Relaxed structures from a DFT study of these cases:
- a single Mo adatom on Ag(111)
- a 2-atom Mo cluster on Ag(111)
- a 3-atom Mo cluster on Ag(111)
- a 4-atom Mo cluster on Ag(111)
- a 5-atom Mo cluster on Ag(111)
- a 6-atom Mo cluster on Ag(111)

They can include metastable forms and reference structures, such as a clean host or a free molecule. Learned potentials proposed many of the starting structures, and made any amorphous part.

A slab (Ag64Mo5), relaxed in PBEsol with the first 32 atoms held:
69
Lattice="11.467 0 0 5.7335 9.9307 0 0 0 25.4569" pbc="T T F"
Ag 1.433 0.827 1.989
Ag 4.3 0.827 1.989
Ag 7.167 0.827 1.989
Ag 10.034 0.827 1.989
Ag 2.867 3.31 1.989
Ag 5.734 3.31 1.989
Ag 8.601 3.31 1.989
Ag 11.467 3.31 1.989
Ag 4.3 5.793 1.989
Ag 7.167 5.793 1.989
Ag 10.034 5.793 1.989
Ag 12.901 5.793 1.989
Ag 5.734 8.275 1.989
Ag 8.601 8.275 1.989
Ag 11.467 8.275 1.989
Ag 14.333 8.275 1.989
Ag 2.867 1.655 4.33
Ag 5.734 1.655 4.33
Ag 8.601 1.655 4.33
Ag 11.467 1.655 4.33
Ag 4.3 4.138 4.33
Ag 7.167 4.138 4.33
Ag 10.034 4.138 4.33
Ag 12.901 4.138 4.33
Ag 5.734 6.621 4.33
Ag 8.601 6.621 4.33
Ag 11.467 6.621 4.33
Ag 14.333 6.621 4.33
Ag 7.167 9.103 4.33
Ag 10.034 9.103 4.33
Ag 12.9 9.103 4.33
Ag 15.767 9.103 4.33
Ag 5.706 0.009 6.644
Ag 7.125 2.466 6.583
Ag 10.077 2.486 6.553
Ag 8.61 4.997 6.598
Ag 7.193 7.406 6.644
Ag 10.05 7.479 6.63
Ag 5.764 9.897 6.617
Ag 14.296 9.918 6.619
Ag 2.833 0.011 6.684
Ag 4.287 2.495 6.663
Ag 12.886 2.466 6.711
Ag 2.872 4.961 6.663
Ag 5.76 4.971 6.698
Ag 11.482 4.954 6.661
Ag 15.748 7.449 6.658
Ag 12.911 7.453 6.673
Ag 8.613 3.256 8.689
Ag 10.028 0.834 8.753
Ag 10.076 5.893 8.922
Ag 5.811 8.142 8.908
Ag 4.23 0.84 8.977
Ag 7.077 0.858 8.986
Ag 2.843 3.313 8.992
Ag 4.324 5.773 8.998
Ag 12.938 5.831 8.979
Ag 8.601 8.282 8.998
Ag 11.499 8.319 8.982
Ag 5.712 3.307 9.055
Ag 11.458 3.39 9.126
Ag 14.385 8.306 9.128
Ag 1.35 0.84 9.208
Ag 7.257 5.702 9.196
Mo 9.338 4.304 11.068
Mo 16.591 9.632 11.065
Mo 8.654 0.443 11.213
Mo 7.726 3.016 11.243
Mo 10.361 1.912 11.34

A slab (Ag64Mo5, net moment 0.6 μB), relaxed in RPBE with the first 32 atoms held:
69
Lattice="11.9102 0 0 5.9551 10.3145 0 0 0 26.4407" pbc="T T F"
Ag 1.488 0.859 2.066
Ag 4.466 0.859 2.066
Ag 7.444 0.859 2.066
Ag 10.421 0.859 2.066
Ag 2.978 3.438 2.066
Ag 5.955 3.438 2.066
Ag 8.933 3.438 2.066
Ag 11.911 3.438 2.066
Ag 4.466 6.017 2.066
Ag 7.444 6.017 2.066
Ag 10.421 6.017 2.066
Ag 13.399 6.017 2.066
Ag 5.955 8.595 2.066
Ag 8.933 8.595 2.066
Ag 11.911 8.595 2.066
Ag 14.887 8.595 2.066
Ag 2.978 1.719 4.497
Ag 5.955 1.719 4.497
Ag 8.933 1.719 4.497
Ag 11.911 1.719 4.497
Ag 4.466 4.298 4.497
Ag 7.444 4.298 4.497
Ag 10.421 4.298 4.497
Ag 13.399 4.298 4.497
Ag 5.955 6.877 4.497
Ag 8.933 6.877 4.497
Ag 11.911 6.877 4.497
Ag 14.887 6.877 4.497
Ag 7.444 9.455 4.497
Ag 10.421 9.455 4.497
Ag 13.399 9.455 4.497
Ag 16.377 9.455 4.497
Ag 7.438 2.607 6.837
Ag 8.922 5.191 6.846
Ag 11.885 10.295 6.84
Ag 2.991 0.015 6.917
Ag 11.904 0.008 6.925
Ag 1.503 2.581 6.908
Ag 4.497 2.564 6.947
Ag 10.438 2.557 6.884
Ag 2.983 5.145 6.911
Ag 5.947 5.134 6.929
Ag 11.912 5.159 6.896
Ag 10.397 7.728 6.857
Ag 13.417 7.735 6.886
Ag 16.367 7.739 6.92
Ag 7.414 7.753 6.906
Ag 14.911 10.306 6.873
Ag 7.396 0.898 9.086
Ag 8.97 3.534 9.181
Ag 11.845 8.501 9.233
Ag 1.506 0.861 9.328
Ag 3.025 3.416 9.348
Ag 11.921 3.44 9.319
Ag 4.468 6.016 9.329
Ag 7.433 6.038 9.313
Ag 10.412 6.015 9.306
Ag 13.406 6.012 9.325
Ag 8.909 8.594 9.312
Ag 5.912 8.621 9.379
Ag 14.866 8.591 9.397
Ag 4.475 0.819 9.471
Ag 10.437 0.888 9.454
Ag 6.004 3.442 9.557
Mo 8.462 2.045 11.537
Mo 12.986 9.783 11.486
Mo 6.094 1.546 11.918
Mo 15.245 10.036 11.985
Mo 8.024 1.141 13.551

A slab (Ag64Mo5), relaxed in PBEsol with the first 32 atoms held:
69
Lattice="11.467 0 0 5.7335 9.9307 0 0 0 25.4569" pbc="T T F"
Ag 1.433 0.827 1.989
Ag 4.3 0.827 1.989
Ag 7.167 0.827 1.989
Ag 10.034 0.827 1.989
Ag 2.867 3.31 1.989
Ag 5.734 3.31 1.989
Ag 8.601 3.31 1.989
Ag 11.467 3.31 1.989
Ag 4.3 5.793 1.989
Ag 7.167 5.793 1.989
Ag 10.034 5.793 1.989
Ag 12.901 5.793 1.989
Ag 5.734 8.275 1.989
Ag 8.601 8.275 1.989
Ag 11.467 8.275 1.989
Ag 14.333 8.275 1.989
Ag 2.867 1.655 4.33
Ag 5.734 1.655 4.33
Ag 8.601 1.655 4.33
Ag 11.467 1.655 4.33
Ag 4.3 4.138 4.33
Ag 7.167 4.138 4.33
Ag 10.034 4.138 4.33
Ag 12.901 4.138 4.33
Ag 5.734 6.621 4.33
Ag 8.601 6.621 4.33
Ag 11.467 6.621 4.33
Ag 14.333 6.621 4.33
Ag 7.167 9.103 4.33
Ag 10.034 9.103 4.33
Ag 12.9 9.103 4.33
Ag 15.767 9.103 4.33
Ag 7.16 2.512 6.591
Ag 10.052 2.467 6.628
Ag 8.591 5.002 6.597
Ag 11.468 4.967 6.649
Ag 10.004 7.44 6.605
Ag 12.916 7.444 6.629
Ag 11.442 9.914 6.593
Ag 14.359 9.923 6.621
Ag 0.004 0.002 6.664
Ag 2.878 0.013 6.665
Ag 1.445 2.486 6.658
Ag 4.324 2.471 6.693
Ag 5.726 4.947 6.673
Ag 2.87 4.957 6.661
Ag 4.301 7.446 6.66
Ag 7.14 7.464 6.656
Ag 7.128 0.862 8.762
Ag 8.63 3.405 8.837
Ag 11.399 8.193 8.875
Ag 1.454 0.83 8.988
Ag 10.069 0.848 9.041
Ag 2.902 3.296 8.997
Ag 11.479 3.316 8.981
Ag 4.303 5.788 8.989
Ag 7.154 5.817 8.968
Ag 10.023 5.795 8.968
Ag 12.903 5.789 8.987
Ag 5.7 8.296 9.039
Ag 8.574 8.275 8.97
Ag 14.328 8.253 9.002
Ag 4.309 0.792 9.097
Ag 5.77 3.316 9.152
Mo 12.574 9.319 11.049
Mo 8.273 1.945 11.093
Mo 5.896 1.455 11.452
Mo 14.815 9.59 11.485
Mo 7.749 1.059 13.059

A slab (Ag64Mo6), relaxed in r2SCAN+rVV10 with the first 32 atoms held:
70
Lattice="11.5315 0 0 5.7657 9.9866 0 0 0 25.6" pbc="T T F"
Ag 1.441 0.832 2
Ag 4.324 0.832 2
Ag 7.207 0.832 2
Ag 10.09 0.832 2
Ag 2.883 3.329 2
Ag 5.766 3.329 2
Ag 8.649 3.329 2
Ag 11.532 3.329 2
Ag 4.324 5.826 2
Ag 7.207 5.826 2
Ag 10.09 5.826 2
Ag 12.973 5.826 2
Ag 5.766 8.322 2
Ag 8.649 8.322 2
Ag 11.532 8.322 2
Ag 14.414 8.322 2
Ag 2.883 1.664 4.354
Ag 5.766 1.664 4.354
Ag 8.649 1.664 4.354
Ag 11.532 1.664 4.354
Ag 4.324 4.161 4.354
Ag 7.207 4.161 4.354
Ag 10.09 4.161 4.354
Ag 12.973 4.161 4.354
Ag 5.766 6.658 4.354
Ag 8.649 6.658 4.354
Ag 11.532 6.658 4.354
Ag 14.414 6.658 4.354
Ag 7.207 9.154 4.354
Ag 10.09 9.154 4.354
Ag 12.973 9.154 4.354
Ag 15.856 9.154 4.354
Ag 7.24 2.498 6.625
Ag 11.507 9.966 6.627
Ag 11.516 0.025 6.705
Ag 1.475 2.52 6.721
Ag 4.328 2.501 6.654
Ag 10.111 2.506 6.699
Ag 2.907 4.994 6.712
Ag 5.779 5.029 6.654
Ag 8.648 4.999 6.692
Ag 11.539 5.01 6.72
Ag 4.331 7.496 6.708
Ag 7.213 7.507 6.704
Ag 10.077 7.487 6.685
Ag 12.995 7.49 6.687
Ag 8.622 9.982 6.67
Ag 14.441 9.974 6.664
Ag 7.164 0.788 8.845
Ag 4.24 0.844 8.949
Ag 5.83 3.338 8.854
Ag 1.405 0.851 9.039
Ag 8.726 3.377 9.045
Ag 11.55 8.223 8.977
Ag 5.774 8.369 9.037
Ag 10.033 0.87 9.142
Ag 11.579 3.341 9.051
Ag 10.083 5.829 9.073
Ag 13.024 5.811 9.068
Ag 4.357 5.869 9.088
Ag 7.222 5.889 9.076
Ag 8.68 8.345 9.115
Ag 14.432 8.325 9.106
Ag 2.961 3.356 9.155
Mo 5.573 1.817 11.281
Mo 7.943 1.804 11.298
Mo 4.94 4.151 11.346
Mo 12.795 9.422 11.332
Mo 10.658 9.453 11.326
Mo 7.084 4.142 11.357

A slab (Ag64Mo6, net moment 0.1 μB), relaxed in r2SCAN+rVV10 with the first 32 atoms held:
70
Lattice="11.5315 0 0 5.7657 9.9866 0 0 0 25.6" pbc="T T F"
Ag 1.441 0.832 2
Ag 4.324 0.832 2
Ag 7.207 0.832 2
Ag 10.09 0.832 2
Ag 2.883 3.329 2
Ag 5.766 3.329 2
Ag 8.649 3.329 2
Ag 11.532 3.329 2
Ag 4.324 5.826 2
Ag 7.207 5.826 2
Ag 10.09 5.826 2
Ag 12.973 5.826 2
Ag 5.766 8.322 2
Ag 8.649 8.322 2
Ag 11.532 8.322 2
Ag 14.414 8.322 2
Ag 2.883 1.664 4.354
Ag 5.766 1.664 4.354
Ag 8.649 1.664 4.354
Ag 11.532 1.664 4.354
Ag 4.324 4.161 4.354
Ag 7.207 4.161 4.354
Ag 10.09 4.161 4.354
Ag 12.973 4.161 4.354
Ag 5.766 6.658 4.354
Ag 8.649 6.658 4.354
Ag 11.532 6.658 4.354
Ag 14.414 6.658 4.354
Ag 7.207 9.154 4.354
Ag 10.09 9.154 4.354
Ag 12.973 9.154 4.354
Ag 15.856 9.154 4.354
Ag 5.749 0.004 6.615
Ag 7.218 2.539 6.633
Ag 11.512 0.019 6.708
Ag 1.464 2.506 6.71
Ag 4.335 2.514 6.677
Ag 10.088 2.491 6.716
Ag 2.896 4.987 6.709
Ag 5.779 5.033 6.676
Ag 8.667 4.993 6.707
Ag 11.54 4.993 6.702
Ag 4.342 7.493 6.682
Ag 7.228 7.507 6.711
Ag 10.082 7.476 6.668
Ag 13.004 7.468 6.65
Ag 8.628 9.976 6.68
Ag 14.419 9.977 6.672
Ag 7.155 0.896 8.848
Ag 11.586 8.335 8.86
Ag 1.401 0.83 9.038
Ag 4.241 0.834 8.959
Ag 11.539 3.303 9.037
Ag 5.793 3.448 8.979
Ag 5.807 8.332 9.042
Ag 14.483 8.288 9.039
Ag 10.023 0.81 9.146
Ag 2.923 3.324 9.119
Ag 8.662 3.347 9.11
Ag 4.328 5.843 9.072
Ag 10.122 5.805 9.088
Ag 12.995 5.782 9.074
Ag 7.254 5.864 9.068
Ag 8.718 8.314 9.146
Mo 4.899 2.226 11.332
Mo 7.033 2.242 11.341
Mo 11.334 9.855 11.295
Mo 13.699 9.85 11.3
Mo 10.686 7.53 11.356
Mo 12.829 7.521 11.355

A slab (Ag64Mo6, net moment 1.5 μB), relaxed in r2SCAN+rVV10 with the first 32 atoms held:
70
Lattice="11.5315 0 0 5.7657 9.9866 0 0 0 25.6" pbc="T T F"
Ag 1.441 0.832 2
Ag 4.324 0.832 2
Ag 7.207 0.832 2
Ag 10.09 0.832 2
Ag 2.883 3.329 2
Ag 5.766 3.329 2
Ag 8.649 3.329 2
Ag 11.532 3.329 2
Ag 4.324 5.826 2
Ag 7.207 5.826 2
Ag 10.09 5.826 2
Ag 12.973 5.826 2
Ag 5.766 8.322 2
Ag 8.649 8.322 2
Ag 11.532 8.322 2
Ag 14.414 8.322 2
Ag 2.883 1.664 4.354
Ag 5.766 1.664 4.354
Ag 8.649 1.664 4.354
Ag 11.532 1.664 4.354
Ag 4.324 4.161 4.354
Ag 7.207 4.161 4.354
Ag 10.09 4.161 4.354
Ag 12.973 4.161 4.354
Ag 5.766 6.658 4.354
Ag 8.649 6.658 4.354
Ag 11.532 6.658 4.354
Ag 14.414 6.658 4.354
Ag 7.207 9.154 4.354
Ag 10.09 9.154 4.354
Ag 12.973 9.154 4.354
Ag 15.856 9.154 4.354
Ag 12.939 7.473 6.646
Ag 11.5 9.965 6.645
Ag 2.871 0.003 6.689
Ag 8.65 0 6.652
Ag 11.521 0.013 6.694
Ag 1.462 2.509 6.668
Ag 4.346 2.501 6.71
Ag 7.216 2.509 6.666
Ag 10.096 2.481 6.694
Ag 2.898 5.01 6.71
Ag 5.77 4.996 6.711
Ag 8.653 4.998 6.678
Ag 11.528 4.981 6.689
Ag 4.34 7.491 6.667
Ag 7.213 7.491 6.679
Ag 10.085 7.487 6.7
Ag 7.092 0.807 8.893
Ag 14.336 8.235 8.894
Ag 1.464 0.884 9.029
Ag 11.588 3.322 9.029
Ag 2.933 3.357 9.045
Ag 8.686 3.397 9.013
Ag 5.843 8.321 9.015
Ag 4.3 0.843 9.056
Ag 9.998 0.78 9.081
Ag 5.818 3.342 9.104
Ag 7.236 5.842 9.053
Ag 10.119 5.833 9.053
Ag 12.971 5.798 9.056
Ag 4.362 5.864 9.104
Ag 8.67 8.343 9.053
Ag 11.521 8.316 9.103
Mo 8.041 1.88 11.266
Mo 15.738 8.526 11.268
Mo 13.662 9.555 11.337
Mo 11.564 0.203 11.4
Mo 10.278 2.428 11.399
Mo 9.785 0.661 12.904

A slab (Ag64Mo6, net moment 0.6 μB), relaxed in r2SCAN+rVV10 with the first 32 atoms held:
70
Lattice="11.5315 0 0 5.7657 9.9866 0 0 0 25.6" pbc="T T F"
Ag 1.441 0.832 2
Ag 4.324 0.832 2
Ag 7.207 0.832 2
Ag 10.09 0.832 2
Ag 2.883 3.329 2
Ag 5.766 3.329 2
Ag 8.649 3.329 2
Ag 11.532 3.329 2
Ag 4.324 5.826 2
Ag 7.207 5.826 2
Ag 10.09 5.826 2
Ag 12.973 5.826 2
Ag 5.766 8.322 2
Ag 8.649 8.322 2
Ag 11.532 8.322 2
Ag 14.414 8.322 2
Ag 2.883 1.664 4.354
Ag 5.766 1.664 4.354
Ag 8.649 1.664 4.354
Ag 11.532 1.664 4.354
Ag 4.324 4.161 4.354
Ag 7.207 4.161 4.354
Ag 10.09 4.161 4.354
Ag 12.973 4.161 4.354
Ag 5.766 6.658 4.354
Ag 8.649 6.658 4.354
Ag 11.532 6.658 4.354
Ag 14.414 6.658 4.354
Ag 7.207 9.154 4.354
Ag 10.09 9.154 4.354
Ag 12.973 9.154 4.354
Ag 15.856 9.154 4.354
Ag 5.789 4.965 6.622
Ag 8.626 4.971 6.627
Ag 4.338 7.51 6.631
Ag 10.078 7.497 6.642
Ag 5.766 0.007 6.665
Ag 8.64 0.04 6.654
Ag 4.312 2.493 6.687
Ag 7.193 2.483 6.708
Ag 10.11 2.524 6.719
Ag 12.953 2.489 6.704
Ag 11.589 4.996 6.717
Ag 14.382 4.994 6.702
Ag 12.988 7.45 6.713
Ag 7.207 7.496 6.724
Ag 8.644 9.98 6.709
Ag 17.288 9.983 6.709
Ag 4.441 5.812 8.819
Ag 10.009 5.757 8.844
Ag 11.535 8.325 8.912
Ag 14.452 8.43 8.902
Ag 4.303 0.853 9.046
Ag 10.106 0.883 9.048
Ag 2.849 3.294 9.009
Ag 8.614 3.308 9.038
Ag 7.219 5.816 9.048
Ag 1.421 0.827 9.051
Ag 7.182 0.834 9.107
Ag 5.732 3.317 9.077
Ag 5.764 8.325 9.126
Ag 8.65 8.31 9.112
Ag 11.552 3.431 9.181
Mo 13.058 5.877 9.706
Mo 11.215 6.406 11.137
Mo 3.334 4.936 11.219
Mo 15.322 7.114 11.193
Ag 10.392 9.17 11.253
Mo 13.104 8.073 11.444
Mo 13.068 5.994 12.558

A slab (Ag64Mo6, net moment 0.2 μB), relaxed in RPBE with the first 32 atoms held:
70
Lattice="11.9102 0 0 5.9551 10.3145 0 0 0 26.4407" pbc="T T F"
Ag 1.488 0.859 2.066
Ag 4.466 0.859 2.066
Ag 7.444 0.859 2.066
Ag 10.421 0.859 2.066
Ag 2.978 3.438 2.066
Ag 5.955 3.438 2.066
Ag 8.933 3.438 2.066
Ag 11.911 3.438 2.066
Ag 4.466 6.017 2.066
Ag 7.444 6.017 2.066
Ag 10.421 6.017 2.066
Ag 13.399 6.017 2.066
Ag 5.955 8.595 2.066
Ag 8.933 8.595 2.066
Ag 11.911 8.595 2.066
Ag 14.887 8.595 2.066
Ag 2.978 1.719 4.497
Ag 5.955 1.719 4.497
Ag 8.933 1.719 4.497
Ag 11.911 1.719 4.497
Ag 4.466 4.298 4.497
Ag 7.444 4.298 4.497
Ag 10.421 4.298 4.497
Ag 13.399 4.298 4.497
Ag 5.955 6.877 4.497
Ag 8.933 6.877 4.497
Ag 11.911 6.877 4.497
Ag 14.887 6.877 4.497
Ag 7.444 9.455 4.497
Ag 10.421 9.455 4.497
Ag 13.399 9.455 4.497
Ag 16.377 9.455 4.497
Ag 7.466 2.574 6.838
Ag 11.881 10.286 6.84
Ag 11.878 0.02 6.912
Ag 1.524 2.599 6.929
Ag 4.471 2.576 6.87
Ag 10.428 2.583 6.912
Ag 3.001 5.154 6.921
Ag 5.964 5.192 6.864
Ag 8.922 5.157 6.906
Ag 11.911 5.168 6.921
Ag 7.448 7.747 6.921
Ag 10.408 7.734 6.903
Ag 13.409 7.737 6.908
Ag 16.37 7.734 6.928
Ag 8.898 10.306 6.88
Ag 14.902 10.296 6.875
Ag 7.387 0.815 9.132
Ag 6.011 3.458 9.14
Ag 4.365 0.858 9.244
Ag 1.428 0.869 9.307
Ag 11.945 3.44 9.321
Ag 10.41 6.014 9.34
Ag 13.442 5.99 9.335
Ag 11.923 8.494 9.308
Ag 5.949 8.633 9.313
Ag 10.332 0.899 9.45
Ag 8.995 3.488 9.353
Ag 4.493 6.042 9.405
Ag 7.457 6.072 9.388
Ag 8.968 8.614 9.414
Ag 14.881 8.591 9.418
Ag 3.059 3.457 9.454
Mo 5.775 1.877 11.57
Mo 8.136 1.882 11.614
Mo 5.103 4.223 11.708
Mo 7.253 4.238 11.706
Mo 11.061 9.815 11.689
Mo 13.206 9.81 11.689

A slab (Ag64Mo6), relaxed in PBEsol with the first 32 atoms held:
70
Lattice="11.467 0 0 5.7335 9.9307 0 0 0 25.4569" pbc="T T F"
Ag 1.433 0.827 1.989
Ag 4.3 0.827 1.989
Ag 7.167 0.827 1.989
Ag 10.034 0.827 1.989
Ag 2.867 3.31 1.989
Ag 5.734 3.31 1.989
Ag 8.601 3.31 1.989
Ag 11.467 3.31 1.989
Ag 4.3 5.793 1.989
Ag 7.167 5.793 1.989
Ag 10.034 5.793 1.989
Ag 12.901 5.793 1.989
Ag 5.734 8.275 1.989
Ag 8.601 8.275 1.989
Ag 11.467 8.275 1.989
Ag 14.333 8.275 1.989
Ag 2.867 1.655 4.33
Ag 5.734 1.655 4.33
Ag 8.601 1.655 4.33
Ag 11.467 1.655 4.33
Ag 4.3 4.138 4.33
Ag 7.167 4.138 4.33
Ag 10.034 4.138 4.33
Ag 12.901 4.138 4.33
Ag 5.734 6.621 4.33
Ag 8.601 6.621 4.33
Ag 11.467 6.621 4.33
Ag 14.333 6.621 4.33
Ag 7.167 9.103 4.33
Ag 10.034 9.103 4.33
Ag 12.9 9.103 4.33
Ag 15.767 9.103 4.33
Ag 4.297 2.483 6.615
Ag 7.19 2.479 6.585
Ag 5.737 5 6.614
Ag 10.011 7.442 6.646
Ag 12.913 7.446 6.648
Ag 8.562 9.924 6.631
Ag 11.433 9.906 6.592
Ag 14.348 9.917 6.627
Ag 11.44 0.022 6.664
Ag 1.459 2.503 6.678
Ag 10.044 2.486 6.66
Ag 2.882 4.962 6.673
Ag 8.588 4.968 6.654
Ag 11.462 4.98 6.676
Ag 7.165 7.463 6.663
Ag 15.764 7.45 6.666
Ag 7.105 0.786 8.799
Ag 5.783 3.322 8.801
Ag 4.195 0.839 8.901
Ag 11.472 8.172 8.927
Ag 1.376 0.843 8.978
Ag 8.661 3.35 8.988
Ag 11.495 3.317 8.984
Ag 4.315 5.832 9.038
Ag 10.009 5.79 9.013
Ag 12.932 5.772 9.003
Ag 7.163 5.856 9.019
Ag 5.726 8.317 8.971
Ag 14.335 8.272 9.044
Ag 9.96 0.855 9.094
Ag 2.924 3.333 9.098
Ag 8.617 8.296 9.06
Mo 5.534 1.802 11.196
Mo 7.879 1.791 11.21
Mo 10.588 9.392 11.236
Mo 12.726 9.379 11.241
Mo 4.881 4.117 11.256
Mo 7.024 4.115 11.261

A slab (Ag64Mo6, net moment 1 μB), relaxed in RPBE with the first 32 atoms held:
70
Lattice="11.9102 0 0 5.9551 10.3145 0 0 0 26.4407" pbc="T T F"
Ag 1.488 0.859 2.066
Ag 4.466 0.859 2.066
Ag 7.444 0.859 2.066
Ag 10.421 0.859 2.066
Ag 2.978 3.438 2.066
Ag 5.955 3.438 2.066
Ag 8.933 3.438 2.066
Ag 11.911 3.438 2.066
Ag 4.466 6.017 2.066
Ag 7.444 6.017 2.066
Ag 10.421 6.017 2.066
Ag 13.399 6.017 2.066
Ag 5.955 8.595 2.066
Ag 8.933 8.595 2.066
Ag 11.911 8.595 2.066
Ag 14.887 8.595 2.066
Ag 2.978 1.719 4.497
Ag 5.955 1.719 4.497
Ag 8.933 1.719 4.497
Ag 11.911 1.719 4.497
Ag 4.466 4.298 4.497
Ag 7.444 4.298 4.497
Ag 10.421 4.298 4.497
Ag 13.399 4.298 4.497
Ag 5.955 6.877 4.497
Ag 8.933 6.877 4.497
Ag 11.911 6.877 4.497
Ag 14.887 6.877 4.497
Ag 7.444 9.455 4.497
Ag 10.421 9.455 4.497
Ag 13.399 9.455 4.497
Ag 16.377 9.455 4.497
Ag 2.958 0.005 6.897
Ag 8.932 -0.001 6.88
Ag 11.894 0.012 6.91
Ag 1.505 2.587 6.877
Ag 4.491 2.583 6.912
Ag 7.458 2.585 6.887
Ag 10.424 2.558 6.91
Ag 11.905 5.138 6.896
Ag 2.994 5.175 6.912
Ag 5.96 5.16 6.916
Ag 8.937 5.154 6.894
Ag 4.479 7.745 6.887
Ag 7.443 7.742 6.895
Ag 10.418 7.734 6.905
Ag 13.373 7.723 6.864
Ag 11.886 10.298 6.863
Ag 7.319 0.834 9.216
Ag 14.803 8.501 9.217
Ag 1.505 0.912 9.328
Ag 4.431 0.87 9.324
Ag 11.965 3.426 9.327
Ag 3.026 3.466 9.311
Ag 8.977 3.508 9.332
Ag 7.472 6.033 9.327
Ag 10.45 6.023 9.332
Ag 13.391 5.981 9.324
Ag 6.037 8.599 9.333
Ag 8.952 8.617 9.332
Ag 10.318 0.8 9.395
Ag 6.01 3.449 9.379
Ag 4.503 6.058 9.379
Ag 11.898 8.589 9.386
Mo 8.398 1.922 11.633
Mo 16.283 8.892 11.633
Mo 10.646 2.448 11.75
Mo 14.163 9.897 11.7
Mo 11.908 0.261 11.752
Mo 10.035 0.639 13.296

A slab (Ag64Mo6), relaxed in PBEsol with the first 32 atoms held:
70
Lattice="11.467 0 0 5.7335 9.9307 0 0 0 25.4569" pbc="T T F"
Ag 1.433 0.827 1.989
Ag 4.3 0.827 1.989
Ag 7.167 0.827 1.989
Ag 10.034 0.827 1.989
Ag 2.867 3.31 1.989
Ag 5.734 3.31 1.989
Ag 8.601 3.31 1.989
Ag 11.467 3.31 1.989
Ag 4.3 5.793 1.989
Ag 7.167 5.793 1.989
Ag 10.034 5.793 1.989
Ag 12.901 5.793 1.989
Ag 5.734 8.275 1.989
Ag 8.601 8.275 1.989
Ag 11.467 8.275 1.989
Ag 14.333 8.275 1.989
Ag 2.867 1.655 4.33
Ag 5.734 1.655 4.33
Ag 8.601 1.655 4.33
Ag 11.467 1.655 4.33
Ag 4.3 4.138 4.33
Ag 7.167 4.138 4.33
Ag 10.034 4.138 4.33
Ag 12.901 4.138 4.33
Ag 5.734 6.621 4.33
Ag 8.601 6.621 4.33
Ag 11.467 6.621 4.33
Ag 14.333 6.621 4.33
Ag 7.167 9.103 4.33
Ag 10.034 9.103 4.33
Ag 12.9 9.103 4.33
Ag 15.767 9.103 4.33
Ag 2.854 0.004 6.648
Ag 1.454 2.494 6.624
Ag 7.179 2.495 6.631
Ag 8.605 4.969 6.639
Ag 11.464 4.951 6.648
Ag 7.173 7.449 6.64
Ag 12.866 7.43 6.607
Ag 4.318 7.452 6.631
Ag 11.435 9.909 6.606
Ag 14.33 9.928 6.617
Ag 11.457 0.013 6.659
Ag 4.324 2.486 6.666
Ag 10.04 2.467 6.658
Ag 2.881 4.983 6.666
Ag 5.738 4.968 6.671
Ag 10.026 7.444 6.66
Ag 7.041 0.805 8.846
Ag 14.252 8.177 8.847
Ag 4.269 0.837 8.994
Ag 9.922 0.763 9.026
Ag 1.456 0.881 8.973
Ag 2.916 3.338 8.976
Ag 5.782 3.323 9.039
Ag 11.525 3.302 8.972
Ag 8.641 3.382 8.968
Ag 4.335 5.827 9.038
Ag 7.193 5.807 8.99
Ag 10.06 5.799 8.993
Ag 12.894 5.76 8.994
Ag 5.815 8.274 8.969
Ag 8.619 8.295 8.993
Ag 11.451 8.266 9.036
Mo 8.021 1.864 11.204
Mo 15.658 8.497 11.206
Mo 13.548 9.477 11.247
Mo 11.488 0.258 11.296
Mo 10.269 2.371 11.296
Mo 9.585 0.568 12.833
